Relaxed crystal structures

Gd7Tl3C2 (Cmmm), relaxed in r2SCAN:
{"group": "Cmmm", "cell": {"a": 4.974, "b": 24.364, "c": 4.936}, "sites": [["Gd", "2a", 0, 0, 0], ["Gd", "4i", 0, 0.2011, 0], ["Gd", "4i", 0, 0.3982, 0], ["Gd", "4j", 0, 0.0976, 0.5], ["Tl", "2c", 0.5, 0, 0.5], ["Tl", "4j", 0, 0.3015, 0.5], ["C", "4i", 0, 0.1039, 0]]}

Gd3PbC (Pm-3m), relaxed in r2SCAN:
{"group": "Pm-3m", "cell": {"a": 4.968}, "sites": [["Pb", "1a", 0, 0, 0], ["C", "1b", 0.5, 0.5, 0.5], ["Gd", "3c", 0, 0.5, 0.5]]}

Gd4CBi2 (I4/mmm), relaxed in r2SCAN:
{"group": "I4/mmm", "cell": {"a": 4.858, "c": 16.303}, "sites": [["C", "2a", 0, 0, 0], ["Gd", "4c", 0, 0.5, 0], ["Gd", "4e", 0, 0, 0.1568], ["Bi", "4e", 0, 0, 0.3566]]}

GdAuTl (F-43m), relaxed in r2SCAN:
{"group": "F-43m", "cell": {"a": 6.838}, "sites": [["Gd", "4a", 0, 0, 0], ["Tl", "4b", 0.5, 0.5, 0.5], ["Au", "4c", 0.25, 0.25, 0.25]]}

Gd4Pt3Tl4 (P-43m), relaxed in r2SCAN:
{"group": "P-43m", "cell": {"a": 6.661}, "sites": [["Gd", "4e", 0.2383, 0.2383, 0.2383], ["Tl", "4e", 0.7407, 0.7407, 0.7407], ["Pt", "3c", 0, 0.5, 0.5]]}

Gd2IrTl2 (Pn-3m), relaxed in r2SCAN:
{"group": "Pn-3m", "origin": 2, "cell": {"a": 6.561}, "sites": [["Ir", "2a", 0.25, 0.25, 0.25], ["Gd", "4b", 0, 0, 0], ["Tl", "4c", 0.5, 0.5, 0.5]]}

La3TlC (Pm-3m), relaxed in r2SCAN:
{"group": "Pm-3m", "cell": {"a": 5.244}, "sites": [["Tl", "1a", 0, 0, 0], ["C", "1b", 0.5, 0.5, 0.5], ["La", "3c", 0, 0.5, 0.5]]}
